Relaxed structures from a DFT study of the reaction Ga (adatom) + Ge (top layer) → Ga (top layer) + Ge (adatom) (incorporation of an adatom) on clean Si(001)-2×1, with its top layer of Ge

They can include metastable forms and reference structures, such as a clean host or a free molecule. Learned potentials proposed many of the starting structures, and made any amorphous part.

A slab (GaGe16H32Si96, net moment 1 μB), relaxed in r2SCAN+rVV10 with the first 64 atoms held:
145
Lattice="15.3748 0 0 0 15.3748 0 0 0 25" pbc="T T F"
H 1.922 0.789 6
H 5.766 0.789 6
H 9.609 0.789 6
H 13.453 0.789 6
H 1.922 3.055 6
H 5.766 3.055 6
H 9.609 3.055 6
H 13.453 3.055 6
H 1.922 4.633 6
H 5.766 4.633 6
H 9.609 4.633 6
H 13.453 4.633 6
H 1.922 6.899 6
H 5.766 6.899 6
H 9.609 6.899 6
H 13.453 6.899 6
H 1.922 8.476 6
H 5.766 8.476 6
H 9.609 8.476 6
H 13.453 8.476 6
H 1.922 10.742 6
H 5.766 10.742 6
H 9.609 10.742 6
H 13.453 10.742 6
H 1.922 12.32 6
H 5.766 12.32 6
H 9.609 12.32 6
H 13.453 12.32 6
H 1.922 14.586 6
H 5.766 14.586 6
H 9.609 14.586 6
H 13.453 14.586 6
Si 1.922 1.922 6.968
Si 5.766 1.922 6.968
Si 9.609 1.922 6.968
Si 13.453 1.922 6.968
Si 1.922 5.766 6.968
Si 5.766 5.766 6.968
Si 9.609 5.766 6.968
Si 13.453 5.766 6.968
Si 1.922 9.609 6.968
Si 5.766 9.609 6.968
Si 9.609 9.609 6.968
Si 13.453 9.609 6.968
Si 1.922 13.453 6.968
Si 5.766 13.453 6.968
Si 9.609 13.453 6.968
Si 13.453 13.453 6.968
Si 0 1.922 8.327
Si 3.844 1.922 8.327
Si 7.687 1.922 8.327
Si 11.531 1.922 8.327
Si 0 5.766 8.327
Si 3.844 5.766 8.327
Si 7.687 5.766 8.327
Si 11.531 5.766 8.327
Si 0 9.609 8.327
Si 3.844 9.609 8.327
Si 7.687 9.609 8.327
Si 11.531 9.609 8.327
Si 0 13.453 8.327
Si 3.844 13.453 8.327
Si 7.687 13.453 8.327
Si 11.531 13.453 8.327
Si 3.895 0 9.684
Si 7.681 0 9.691
Si 11.577 0.001 9.691
Si 15.356 0.003 9.691
Si 3.851 3.84 9.676
Si 7.632 3.841 9.682
Si 11.54 3.843 9.679
Si 15.334 3.838 9.671
Si 3.9 7.689 9.688
Si 7.667 7.691 9.684
Si 11.558 7.686 9.693
Si 15.371 7.694 9.671
Si 3.86 11.533 9.68
Si 7.648 11.527 9.693
Si 11.546 11.53 9.684
Si 15.327 11.532 9.684
Si 1.945 0.003 10.965
Si 9.636 0.004 10.988
Si 1.897 3.841 10.961
Si 9.584 3.827 10.961
Si 1.946 7.69 10.962
Si 9.606 7.678 10.992
Si 1.903 11.534 10.961
Si 9.604 11.512 10.983
Si 13.468 0.013 11.132
Si 5.728 3.831 11.104
Si 13.441 3.824 11.085
Si 5.792 7.69 11.131
Si 13.483 7.711 11.084
Si 5.741 11.534 11.114
Si 13.43 11.544 11.117
Si 5.791 15.372 11.118
Si 1.922 1.925 12.305
Si 9.63 1.93 12.326
Si 9.481 5.732 12.3
Si 1.907 5.765 12.292
Si 1.931 9.613 12.297
Si 9.597 9.595 12.345
Si 9.61 13.442 12.312
Si 1.924 13.454 12.298
Si 13.501 5.768 12.419
Si 5.771 1.918 12.51
Si 13.439 1.94 12.535
Si 5.742 5.742 12.496
Si 5.778 9.628 12.52
Si 13.482 9.617 12.505
Si 5.772 13.452 12.517
Si 13.454 13.461 12.521
Si 11.46 5.836 13.557
Si 3.776 1.793 13.793
Si 11.445 1.883 13.833
Si 7.764 2.047 13.79
Si 0.068 2.061 13.794
Si 7.683 5.542 13.829
Si 0.057 5.642 13.787
Si 3.755 5.886 13.776
Si 3.779 9.482 13.789
Si 11.506 9.555 13.811
Si 0.088 9.751 13.792
Si 7.753 9.781 13.827
Si 0.078 13.332 13.791
Si 7.764 13.333 13.805
Si 3.774 13.581 13.79
Si 11.462 13.609 13.805
Ge 0.935 0.011 14.602
Ge 8.631 0.007 14.586
Ge 2.9 3.839 14.604
Ga 8.344 7.644 14.619
Ge 0.929 7.69 14.593
Ge 2.912 11.53 14.602
Ge 10.571 11.584 14.657
Ge 10.652 3.907 14.89
Ge 10.813 7.638 15.091
Ge 3.318 0 15.402
Ge 11.003 0.04 15.402
Ge 0.506 3.854 15.406
Ge 3.313 7.68 15.393
Ge 0.529 11.541 15.408
Ge 8.186 11.566 15.448
Ge 8.145 3.797 15.464
Ge 12.038 5.683 16.032

A slab (GaGe16H32Si96, net moment 1 μB), relaxed in r2SCAN+rVV10 with the first 64 atoms held:
145
Lattice="15.3748 0 0 0 15.3748 0 0 0 25" pbc="T T F"
H 1.922 0.789 6
H 5.766 0.789 6
H 9.609 0.789 6
H 13.453 0.789 6
H 1.922 3.055 6
H 5.766 3.055 6
H 9.609 3.055 6
H 13.453 3.055 6
H 1.922 4.633 6
H 5.766 4.633 6
H 9.609 4.633 6
H 13.453 4.633 6
H 1.922 6.899 6
H 5.766 6.899 6
H 9.609 6.899 6
H 13.453 6.899 6
H 1.922 8.476 6
H 5.766 8.476 6
H 9.609 8.476 6
H 13.453 8.476 6
H 1.922 10.742 6
H 5.766 10.742 6
H 9.609 10.742 6
H 13.453 10.742 6
H 1.922 12.32 6
H 5.766 12.32 6
H 9.609 12.32 6
H 13.453 12.32 6
H 1.922 14.586 6
H 5.766 14.586 6
H 9.609 14.586 6
H 13.453 14.586 6
Si 1.922 1.922 6.968
Si 5.766 1.922 6.968
Si 9.609 1.922 6.968
Si 13.453 1.922 6.968
Si 1.922 5.766 6.968
Si 5.766 5.766 6.968
Si 9.609 5.766 6.968
Si 13.453 5.766 6.968
Si 1.922 9.609 6.968
Si 5.766 9.609 6.968
Si 9.609 9.609 6.968
Si 13.453 9.609 6.968
Si 1.922 13.453 6.968
Si 5.766 13.453 6.968
Si 9.609 13.453 6.968
Si 13.453 13.453 6.968
Si 0 1.922 8.327
Si 3.844 1.922 8.327
Si 7.687 1.922 8.327
Si 11.531 1.922 8.327
Si 0 5.766 8.327
Si 3.844 5.766 8.327
Si 7.687 5.766 8.327
Si 11.531 5.766 8.327
Si 0 9.609 8.327
Si 3.844 9.609 8.327
Si 7.687 9.609 8.327
Si 11.531 9.609 8.327
Si 0 13.453 8.327
Si 3.844 13.453 8.327
Si 7.687 13.453 8.327
Si 11.531 13.453 8.327
Si 3.867 -0.001 9.69
Si 11.54 0.002 9.688
Si 3.885 3.839 9.675
Si 7.681 3.847 9.689
Si 11.575 3.846 9.69
Si 15.354 3.843 9.688
Si 3.868 7.687 9.687
Si 7.647 7.685 9.69
Si 11.538 7.689 9.686
Si 15.34 7.68 9.67
Si 3.886 11.535 9.676
Si 7.66 11.534 9.679
Si 11.567 11.53 9.68
Si 15.369 11.537 9.674
Si 7.645 15.372 9.695
Si 15.325 15.373 9.686
Si 9.595 0 10.989
Si 1.941 3.84 10.962
Si 9.634 3.872 10.991
Si 1.906 7.685 10.96
Si 9.589 7.703 10.992
Si 1.943 11.533 10.964
Si 9.616 11.553 10.96
Si 1.902 15.373 10.963
Si 5.778 3.824 11.098
Si 13.469 3.839 11.128
Si 5.755 7.69 11.127
Si 13.447 7.659 11.084
Si 5.769 11.548 11.108
Si 13.479 11.546 11.086
Si 5.75 15.362 11.134
Si 13.424 15.371 11.12
Si 1.922 1.919 12.299
Si 9.61 1.937 12.317
Si 1.923 5.764 12.296
Si 9.656 5.795 12.349
Si 1.906 9.607 12.294
Si 9.48 9.65 12.301
Si 9.572 13.449 12.323
Si 1.927 13.454 12.303
Si 13.502 9.606 12.42
Si 5.767 1.92 12.518
Si 13.45 1.911 12.523
Si 5.739 5.737 12.482
Si 13.456 5.762 12.524
Si 5.74 9.63 12.497
Si 5.801 13.447 12.542
Si 13.462 13.442 12.514
Si 11.462 9.54 13.558
Si 0.074 1.785 13.794
Si 7.754 1.764 13.815
Si 3.769 2.045 13.792
Si 11.457 2.023 13.809
Si 3.766 5.629 13.791
Si 7.721 5.713 13.764
Si 0.078 5.89 13.786
Si 0.058 9.476 13.788
Si 3.754 9.744 13.78
Si 7.677 9.834 13.832
Si 3.783 13.317 13.789
Si 7.797 13.433 13.84
Si 11.463 13.363 13.8
Si 0.077 13.58 13.793
Si 11.491 5.677 13.851
Ge 10.513 0.001 14.647
Ge 0.934 3.838 14.601
Ge 8.701 3.76 14.63
Ge 2.91 7.688 14.594
Ga 8.465 7.779 14.643
Ge 0.924 11.525 14.603
Ge 2.915 15.364 14.602
Ge 10.571 11.426 14.93
Ge 10.914 7.691 15.053
Ge 3.315 3.837 15.406
Ge 11.075 3.832 15.425
Ge 0.518 7.684 15.4
Ge 3.309 11.527 15.403
Ge 8.062 11.604 15.449
Ge 8.142 15.315 15.377
Ge 0.531 15.37 15.409
Ge 12.022 9.689 16.043

A slab (GaGe16H32Si96, net moment 1 μB), relaxed in r2SCAN+rVV10 with the first 64 atoms held:
145
Lattice="15.3748 0 0 0 15.3748 0 0 0 25" pbc="T T F"
H 1.922 0.789 6
H 5.766 0.789 6
H 9.609 0.789 6
H 13.453 0.789 6
H 1.922 3.055 6
H 5.766 3.055 6
H 9.609 3.055 6
H 13.453 3.055 6
H 1.922 4.633 6
H 5.766 4.633 6
H 9.609 4.633 6
H 13.453 4.633 6
H 1.922 6.899 6
H 5.766 6.899 6
H 9.609 6.899 6
H 13.453 6.899 6
H 1.922 8.476 6
H 5.766 8.476 6
H 9.609 8.476 6
H 13.453 8.476 6
H 1.922 10.742 6
H 5.766 10.742 6
H 9.609 10.742 6
H 13.453 10.742 6
H 1.922 12.32 6
H 5.766 12.32 6
H 9.609 12.32 6
H 13.453 12.32 6
H 1.922 14.586 6
H 5.766 14.586 6
H 9.609 14.586 6
H 13.453 14.586 6
Si 1.922 1.922 6.968
Si 5.766 1.922 6.968
Si 9.609 1.922 6.968
Si 13.453 1.922 6.968
Si 1.922 5.766 6.968
Si 5.766 5.766 6.968
Si 9.609 5.766 6.968
Si 13.453 5.766 6.968
Si 1.922 9.609 6.968
Si 5.766 9.609 6.968
Si 9.609 9.609 6.968
Si 13.453 9.609 6.968
Si 1.922 13.453 6.968
Si 5.766 13.453 6.968
Si 9.609 13.453 6.968
Si 13.453 13.453 6.968
Si 0 1.922 8.327
Si 3.844 1.922 8.327
Si 7.687 1.922 8.327
Si 11.531 1.922 8.327
Si 0 5.766 8.327
Si 3.844 5.766 8.327
Si 7.687 5.766 8.327
Si 11.531 5.766 8.327
Si 0 9.609 8.327
Si 3.844 9.609 8.327
Si 7.687 9.609 8.327
Si 11.531 9.609 8.327
Si 0 13.453 8.327
Si 3.844 13.453 8.327
Si 7.687 13.453 8.327
Si 11.531 13.453 8.327
Si 3.866 0.001 9.689
Si 7.646 0.002 9.695
Si 15.325 0.002 9.686
Si 3.886 3.839 9.676
Si 7.66 3.84 9.679
Si 11.568 3.845 9.68
Si 15.369 3.838 9.674
Si 3.868 7.687 9.687
Si 7.647 7.69 9.69
Si 11.538 7.686 9.686
Si 15.34 7.695 9.67
Si 3.885 11.536 9.675
Si 7.681 11.528 9.689
Si 11.574 11.529 9.69
Si 15.354 11.532 9.688
Si 11.54 15.373 9.688
Si 1.902 0.002 10.963
Si 9.595 0 10.989
Si 1.943 3.842 10.964
Si 9.616 3.821 10.96
Si 1.906 7.691 10.96
Si 9.589 7.671 10.992
Si 1.94 11.535 10.962
Si 9.634 11.503 10.991
Si 5.75 0.013 11.134
Si 13.425 0.004 11.12
Si 5.77 3.827 11.108
Si 13.479 3.829 11.085
Si 5.755 7.685 11.127
Si 13.447 7.716 11.084
Si 13.468 11.536 11.128
Si 5.778 11.55 11.098
Si 1.928 1.922 12.303
Si 9.571 1.926 12.322
Si 9.48 5.723 12.301
Si 1.906 5.769 12.294
Si 1.923 9.612 12.296
Si 9.656 9.579 12.349
Si 9.609 13.437 12.318
Si 1.922 13.456 12.3
Si 13.501 5.769 12.419
Si 5.801 1.928 12.542
Si 13.463 1.933 12.515
Si 5.741 5.745 12.497
Si 5.738 9.637 12.483
Si 13.456 9.613 12.525
Si 5.767 13.455 12.518
Si 13.45 13.464 12.523
Si 11.461 5.836 13.558
Si 0.078 1.792 13.794
Si 7.797 1.941 13.839
Si 11.463 2.013 13.799
Si 3.783 2.06 13.79
Si 7.678 5.541 13.832
Si 3.754 5.634 13.779
Si 0.058 5.896 13.787
Si 0.078 9.482 13.787
Si 3.765 9.749 13.792
Si 7.72 9.661 13.764
Si 3.769 13.333 13.792
Si 11.457 13.352 13.809
Si 0.074 13.586 13.794
Si 7.752 13.61 13.816
Si 11.49 9.699 13.851
Ge 2.915 0.013 14.602
Ge 10.514 0 14.647
Ge 0.925 3.847 14.601
Ga 8.465 7.596 14.643
Ge 2.909 7.69 14.594
Ge 0.934 11.534 14.601
Ge 8.7 11.614 14.629
Ge 10.571 3.949 14.93
Ge 10.913 7.685 15.055
Ge 0.531 0.001 15.409
Ge 8.143 0.059 15.377
Ge 8.062 3.769 15.449
Ge 3.309 3.851 15.403
Ge 0.517 7.687 15.4
Ge 3.315 11.541 15.406
Ge 11.075 11.543 15.425
Ge 12.023 5.686 16.041

A slab (GaGe16H32Si96, net moment 1 μB), relaxed in r2SCAN+rVV10 with the first 64 atoms held:
145
Lattice="15.3748 0 0 0 15.3748 0 0 0 25" pbc="T T F"
H 1.922 0.789 6
H 5.766 0.789 6
H 9.609 0.789 6
H 13.453 0.789 6
H 1.922 3.055 6
H 5.766 3.055 6
H 9.609 3.055 6
H 13.453 3.055 6
H 1.922 4.633 6
H 5.766 4.633 6
H 9.609 4.633 6
H 13.453 4.633 6
H 1.922 6.899 6
H 5.766 6.899 6
H 9.609 6.899 6
H 13.453 6.899 6
H 1.922 8.476 6
H 5.766 8.476 6
H 9.609 8.476 6
H 13.453 8.476 6
H 1.922 10.742 6
H 5.766 10.742 6
H 9.609 10.742 6
H 13.453 10.742 6
H 1.922 12.32 6
H 5.766 12.32 6
H 9.609 12.32 6
H 13.453 12.32 6
H 1.922 14.586 6
H 5.766 14.586 6
H 9.609 14.586 6
H 13.453 14.586 6
Si 1.922 1.922 6.968
Si 5.766 1.922 6.968
Si 9.609 1.922 6.968
Si 13.453 1.922 6.968
Si 1.922 5.766 6.968
Si 5.766 5.766 6.968
Si 9.609 5.766 6.968
Si 13.453 5.766 6.968
Si 1.922 9.609 6.968
Si 5.766 9.609 6.968
Si 9.609 9.609 6.968
Si 13.453 9.609 6.968
Si 1.922 13.453 6.968
Si 5.766 13.453 6.968
Si 9.609 13.453 6.968
Si 13.453 13.453 6.968
Si 0 1.922 8.327
Si 3.844 1.922 8.327
Si 7.687 1.922 8.327
Si 11.531 1.922 8.327
Si 0 5.766 8.327
Si 3.844 5.766 8.327
Si 7.687 5.766 8.327
Si 11.531 5.766 8.327
Si 0 9.609 8.327
Si 3.844 9.609 8.327
Si 7.687 9.609 8.327
Si 11.531 9.609 8.327
Si 0 13.453 8.327
Si 3.844 13.453 8.327
Si 7.687 13.453 8.327
Si 11.531 13.453 8.327
Si 3.884 -0.001 9.695
Si 11.575 0.001 9.685
Si 15.364 0 9.695
Si 3.859 3.846 9.687
Si 7.642 3.846 9.691
Si 11.55 3.842 9.679
Si 15.337 3.848 9.693
Si 3.886 7.687 9.682
Si 7.693 7.678 9.67
Si 11.581 7.686 9.681
Si 15.36 7.685 9.68
Si 3.849 11.531 9.683
Si 7.648 11.537 9.677
Si 11.54 11.535 9.675
Si 15.321 11.533 9.684
Si 7.656 15.37 9.693
Si 9.598 3.848 10.965
Si 1.913 3.862 10.989
Si 1.936 7.71 10.971
Si 9.637 7.688 10.968
Si 9.592 11.527 10.964
Si 1.892 11.555 10.973
Si 1.944 15.366 10.995
Si 9.619 15.372 10.961
Si 13.468 0.004 11.121
Si 5.74 3.835 11.125
Si 13.432 3.84 11.116
Si 5.806 7.659 11.074
Si 13.475 7.687 11.11
Si 5.751 11.549 11.089
Si 13.417 11.545 11.105
Si 5.772 15.351 11.144
Si 1.923 1.932 12.316
Si 9.606 1.921 12.294
Si 1.948 5.805 12.328
Si 9.624 5.766 12.307
Si 1.857 9.631 12.302
Si 9.589 9.61 12.306
Si 1.944 13.447 12.345
Si 9.598 13.45 12.299
Si 5.816 9.591 12.409
Si 5.758 1.913 12.529
Si 13.452 1.926 12.524
Si 5.801 5.767 12.52
Si 13.45 5.761 12.506
Si 13.409 9.62 12.484
Si 13.445 13.459 12.516
Si 5.721 13.423 12.563
Si 3.803 9.55 13.592
Si 3.77 1.763 13.817
Si 11.446 1.81 13.792
Si 7.763 2.05 13.787
Si 0.075 2.052 13.806
Si 0.072 5.64 13.786
Si 7.79 5.64 13.778
Si 3.816 5.863 13.824
Si 11.478 5.927 13.814
Si 11.448 9.459 13.798
Si 7.738 9.706 13.767
Si 0.001 9.803 13.776
Si 0.063 13.326 13.793
Si 7.746 13.296 13.788
Si 11.442 13.566 13.793
Si 3.727 13.451 13.881
Ge 2.911 3.811 14.643
Ge 10.582 3.876 14.61
Ge 0.788 7.742 14.584
Ge 10.557 11.506 14.61
Ge 0.938 15.367 14.612
Ge 8.64 15.355 14.615
Ga 8.801 7.692 14.708
Ge 2.986 11.455 15.074
Ge 3.201 7.764 15.221
Ge 11.011 -0.001 15.413
Ge 0.52 3.856 15.416
Ge 8.217 3.854 15.437
Ge 0.458 11.538 15.418
Ge 8.177 11.488 15.431
Ge 3.31 15.333 15.416
Ge 11.173 7.699 15.485
Ge 4.589 9.798 15.945

A slab (GaGe16H32Si96, net moment 1 μB), relaxed in r2SCAN+rVV10 with the first 64 atoms held:
145
Lattice="15.3748 0 0 0 15.3748 0 0 0 25" pbc="T T F"
H 1.922 0.789 6
H 5.766 0.789 6
H 9.609 0.789 6
H 13.453 0.789 6
H 1.922 3.055 6
H 5.766 3.055 6
H 9.609 3.055 6
H 13.453 3.055 6
H 1.922 4.633 6
H 5.766 4.633 6
H 9.609 4.633 6
H 13.453 4.633 6
H 1.922 6.899 6
H 5.766 6.899 6
H 9.609 6.899 6
H 13.453 6.899 6
H 1.922 8.476 6
H 5.766 8.476 6
H 9.609 8.476 6
H 13.453 8.476 6
H 1.922 10.742 6
H 5.766 10.742 6
H 9.609 10.742 6
H 13.453 10.742 6
H 1.922 12.32 6
H 5.766 12.32 6
H 9.609 12.32 6
H 13.453 12.32 6
H 1.922 14.586 6
H 5.766 14.586 6
H 9.609 14.586 6
H 13.453 14.586 6
Si 1.922 1.922 6.968
Si 5.766 1.922 6.968
Si 9.609 1.922 6.968
Si 13.453 1.922 6.968
Si 1.922 5.766 6.968
Si 5.766 5.766 6.968
Si 9.609 5.766 6.968
Si 13.453 5.766 6.968
Si 1.922 9.609 6.968
Si 5.766 9.609 6.968
Si 9.609 9.609 6.968
Si 13.453 9.609 6.968
Si 1.922 13.453 6.968
Si 5.766 13.453 6.968
Si 9.609 13.453 6.968
Si 13.453 13.453 6.968
Si 0 1.922 8.327
Si 3.844 1.922 8.327
Si 7.687 1.922 8.327
Si 11.531 1.922 8.327
Si 0 5.766 8.327
Si 3.844 5.766 8.327
Si 7.687 5.766 8.327
Si 11.531 5.766 8.327
Si 0 9.609 8.327
Si 3.844 9.609 8.327
Si 7.687 9.609 8.327
Si 11.531 9.609 8.327
Si 0 13.453 8.327
Si 3.844 13.453 8.327
Si 7.687 13.453 8.327
Si 11.531 13.453 8.327
Si 7.666 0 9.681
Si 11.577 0 9.688
Si 3.849 3.844 9.692
Si 7.643 3.844 9.688
Si 11.558 3.847 9.691
Si 15.332 3.844 9.692
Si 3.9 7.687 9.686
Si 7.683 7.684 9.681
Si 11.577 7.681 9.674
Si 15.37 7.688 9.683
Si 3.858 11.533 9.681
Si 7.64 11.531 9.684
Si 11.527 11.54 9.665
Si 15.332 11.532 9.678
Si 3.881 15.37 9.695
Si 15.354 15.372 9.689
Si 9.62 0.001 10.961
Si 1.896 3.853 10.992
Si 9.597 3.852 10.965
Si 1.954 7.663 10.972
Si 9.638 7.681 10.964
Si 1.905 11.508 10.97
Si 9.588 11.522 10.967
Si 1.928 15.359 10.987
Si 5.786 0.003 11.122
Si 13.472 0.012 11.13
Si 5.743 3.843 11.114
Si 13.445 3.866 11.137
Si 5.804 7.676 11.11
Si 13.471 7.67 11.09
Si 5.744 11.53 11.11
Si 13.413 11.562 11.068
Si 1.913 1.913 12.315
Si 9.602 1.925 12.295
Si 1.897 5.771 12.344
Si 9.616 5.766 12.315
Si 1.982 9.587 12.303
Si 9.619 9.6 12.305
Si 1.891 13.415 12.323
Si 9.594 13.452 12.293
Si 13.407 9.632 12.397
Si 5.753 1.926 12.523
Si 13.446 1.938 12.527
Si 5.774 5.76 12.519
Si 5.81 9.602 12.495
Si 5.761 13.45 12.515
Si 13.42 13.451 12.515
Si 13.488 5.787 12.551
Si 0.036 9.678 13.594
Si 3.758 1.796 13.806
Si 11.44 1.823 13.793
Si 0.062 2.086 13.813
Si 7.755 2.066 13.787
Si 7.774 5.656 13.78
Si 3.777 5.895 13.791
Si 11.486 5.937 13.809
Si 3.836 9.415 13.782
Si 11.496 9.464 13.784
Si 7.786 9.714 13.776
Si 7.755 13.315 13.791
Si 0.026 13.357 13.821
Si 3.761 13.575 13.791
Si 11.429 13.579 13.794
Si 0.105 5.768 13.868
Ge 0.923 0.038 14.637
Ge 8.634 0.006 14.611
Ge 2.895 3.857 14.61
Ge 10.582 3.893 14.608
Ge 3.033 11.474 14.586
Ge 10.588 11.502 14.595
Ga 8.822 7.689 14.717
Ge 0.833 7.76 15.068
Ge 0.618 11.46 15.235
Ge 11.006 0.014 15.414
Ge 0.523 3.891 15.408
Ge 8.214 3.868 15.431
Ge 3.367 7.679 15.419
Ge 8.219 11.505 15.425
Ge 3.312 15.366 15.415
Ge 11.21 7.712 15.471
Ge 14.588 9.402 15.937

A slab (GaGe16H32Si96, net moment 1 μB), relaxed in r2SCAN+rVV10 with the first 64 atoms held:
145
Lattice="15.3748 0 0 0 15.3748 0 0 0 25" pbc="T T F"
H 1.922 0.789 6
H 5.766 0.789 6
H 9.609 0.789 6
H 13.453 0.789 6
H 1.922 3.055 6
H 5.766 3.055 6
H 9.609 3.055 6
H 13.453 3.055 6
H 1.922 4.633 6
H 5.766 4.633 6
H 9.609 4.633 6
H 13.453 4.633 6
H 1.922 6.899 6
H 5.766 6.899 6
H 9.609 6.899 6
H 13.453 6.899 6
H 1.922 8.476 6
H 5.766 8.476 6
H 9.609 8.476 6
H 13.453 8.476 6
H 1.922 10.742 6
H 5.766 10.742 6
H 9.609 10.742 6
H 13.453 10.742 6
H 1.922 12.32 6
H 5.766 12.32 6
H 9.609 12.32 6
H 13.453 12.32 6
H 1.922 14.586 6
H 5.766 14.586 6
H 9.609 14.586 6
H 13.453 14.586 6
Si 1.922 1.922 6.968
Si 5.766 1.922 6.968
Si 9.609 1.922 6.968
Si 13.453 1.922 6.968
Si 1.922 5.766 6.968
Si 5.766 5.766 6.968
Si 9.609 5.766 6.968
Si 13.453 5.766 6.968
Si 1.922 9.609 6.968
Si 5.766 9.609 6.968
Si 9.609 9.609 6.968
Si 13.453 9.609 6.968
Si 1.922 13.453 6.968
Si 5.766 13.453 6.968
Si 9.609 13.453 6.968
Si 13.453 13.453 6.968
Si 0 1.922 8.327
Si 3.844 1.922 8.327
Si 7.687 1.922 8.327
Si 11.531 1.922 8.327
Si 0 5.766 8.327
Si 3.844 5.766 8.327
Si 7.687 5.766 8.327
Si 11.531 5.766 8.327
Si 0 9.609 8.327
Si 3.844 9.609 8.327
Si 7.687 9.609 8.327
Si 11.531 9.609 8.327
Si 0 13.453 8.327
Si 3.844 13.453 8.327
Si 7.687 13.453 8.327
Si 11.531 13.453 8.327
Si 0 0.009 9.668
Si 3.893 0.001 9.682
Si 7.669 0.001 9.681
Si 11.569 0 9.683
Si 3.858 3.844 9.683
Si 7.651 3.84 9.7
Si 11.542 3.84 9.691
Si 15.322 3.843 9.687
Si 3.892 7.687 9.684
Si 7.683 7.687 9.693
Si 11.577 7.688 9.693
Si 15.35 7.693 9.694
Si 3.851 11.528 9.676
Si 7.639 11.528 9.686
Si 11.544 11.532 9.678
Si 15.334 11.526 9.671
Si 1.945 0.003 10.964
Si 1.9 3.847 10.964
Si 9.6 3.831 11.003
Si 1.942 7.691 10.965
Si 9.636 7.686 10.992
Si 1.899 11.528 10.962
Si 9.591 11.493 10.966
Si 9.617 15.345 10.973
Si 13.488 0.033 11.078
Si 5.742 3.846 11.118
Si 13.424 3.858 11.125
Si 5.789 7.682 11.114
Si 13.464 7.714 11.14
Si 5.731 11.517 11.103
Si 13.442 11.516 11.086
Si 5.787 15.373 11.116
Si 1.927 1.925 12.299
Si 9.625 1.875 12.332
Si 1.919 5.768 12.3
Si 9.601 5.76 12.339
Si 1.919 9.612 12.308
Si 9.642 9.604 12.343
Si 9.55 13.414 12.296
Si 1.91 13.452 12.292
Si 13.498 13.472 12.406
Si 5.757 1.924 12.515
Si 13.47 1.928 12.517
Si 5.772 5.765 12.523
Si 13.443 5.781 12.522
Si 5.775 9.599 12.513
Si 5.729 13.436 12.495
Si 13.418 9.644 12.551
Si 11.491 13.52 13.597
Si 3.767 1.791 13.801
Si 11.486 1.854 13.825
Si 0.083 2.066 13.795
Si 7.751 2.058 13.797
Si 0.07 5.654 13.789
Si 7.755 5.68 13.805
Si 3.77 5.897 13.789
Si 11.472 5.978 13.836
Si 3.776 9.479 13.793
Si 7.769 9.744 13.764
Si 0.06 9.755 13.791
Si 7.706 13.231 13.773
Si 0.052 13.334 13.774
Si 3.748 13.573 13.784
Si 11.437 9.593 13.884
Ge 0.92 0.003 14.594
Ge 2.909 3.849 14.604
Ge 10.581 3.928 14.637
Ge 0.926 7.706 14.603
Ge 2.895 11.522 14.605
Ge 8.496 15.317 14.59
Ga 8.812 7.698 14.735
Ge 10.664 11.592 15.074
Ge 10.901 15.313 15.23
Ge 0.525 3.861 15.406
Ge 8.207 3.864 15.432
Ge 3.311 7.689 15.405
Ge 0.499 11.551 15.401
Ge 3.304 15.364 15.406
Ge 11.181 7.757 15.504
Ge 8.141 11.496 15.466
Ge 12.271 13.248 15.946
